Relaxed point defects in CoFe3Rh4 (Im-3m)

Each is one defect in a periodic cell, named by the atoms that it adds and removes. Nearby atoms may have rearranged, and its site needn't be the most stable one. Unless it was free, the lattice is the bulk crystal's, which may come from another functional.

One interstitial H atom (Co4Fe12HRh16, net moment 65.2 μB), relaxed in r2SCAN with the lattice free:
33
Lattice="-0.0002 5.9563 5.9563 -0.0001 5.9575 -5.9574 -6.0382 0.0005 -5.9569" pbc="T T T"
Fe -6.014 5.934 -8.959
Rh -4.531 4.459 -7.445
Rh -4.515 7.444 -7.442
Fe -3.018 5.96 -5.958
Co -6.009 5.933 -5.932
Co -0.027 5.933 -5.931
Fe -6.014 8.961 -5.932
Rh -4.532 1.49 -4.47
Rh -4.5 4.466 -4.464
Rh -1.536 4.466 -4.464
Rh -4.531 7.446 -4.457
Rh -1.505 7.447 -4.457
Rh -4.504 10.432 -4.474
Fe -3.018 0.005 -2.973
Fe -6.02 2.999 -2.997
Co -3.018 2.97 -2.969
Fe -0.016 2.999 -2.997
Fe -3.018 5.969 -2.964
Co -3.018 8.94 -2.983
H -3.018 7.596 -1.643
Rh -1.521 1.487 -1.485
Rh -4.532 4.471 -1.488
Rh -1.504 4.471 -1.488
Rh -4.701 7.437 -1.479
Rh -1.335 7.437 -1.479
Rh -1.505 10.415 -1.489
Fe -3.018 2.974 -0.003
Fe -0.022 3.004 0.025
Fe -3.018 5.98 -0.022
Fe -3.018 8.922 -0.011
Rh -1.532 4.475 1.483
Rh -1.504 7.446 1.487
Fe -0.022 5.933 2.955
